Relaxed surfaces of CaY4Hg2Te2 (Cmce)

Miller indices refer to the conventional cell with roughly a = 15.6 Å, b = 8.2 Å, c = 8.1 Å. A slab's termination, or an adsorbate's site, needn't be the most stable one. Unless it was free, the lattice is the bulk crystal's, which may come from another functional.

A (100) slab (4 Ca, 8 Hg, 8 Te and 16 Y atoms), relaxed in r2SCAN+rVV10:
36
Lattice="8.0779 0 0 0 8.0467 0 0 0 29.3836" pbc="T T F"
Te 0 0 7.676
Te 4.039 4.023 7.676
Y 2.633 1.405 8.911
Y 6.671 2.619 8.911
Y 1.406 5.428 8.911
Y 5.445 6.642 8.911
Ca 0 0 10.832
Hg 5.087 1.036 10.835
Hg 1.048 2.987 10.835
Ca 4.039 4.023 10.832
Hg 7.03 5.059 10.835
Hg 2.991 7.011 10.835
Y 2.686 1.316 12.781
Y 6.725 2.707 12.781
Y 1.353 5.34 12.781
Y 5.392 6.73 12.781
Te 0 0 14.012
Te 4.039 4.023 14.012
Te 4.039 0 15.371
Te 0 4.023 15.371
Y 6.725 1.316 16.603
Y 2.686 2.707 16.603
Y 5.392 5.34 16.603
Y 1.353 6.73 16.603
Hg 1.048 1.036 18.549
Hg 5.087 2.987 18.549
Hg 2.991 5.059 18.549
Hg 7.03 7.011 18.549
Ca 4.039 0 18.552
Ca 0 4.023 18.552
Y 6.671 1.405 20.473
Y 2.633 2.619 20.473
Y 5.445 5.428 20.473
Y 1.406 6.642 20.473
Te 4.039 0 21.707
Te 0 4.023 21.707
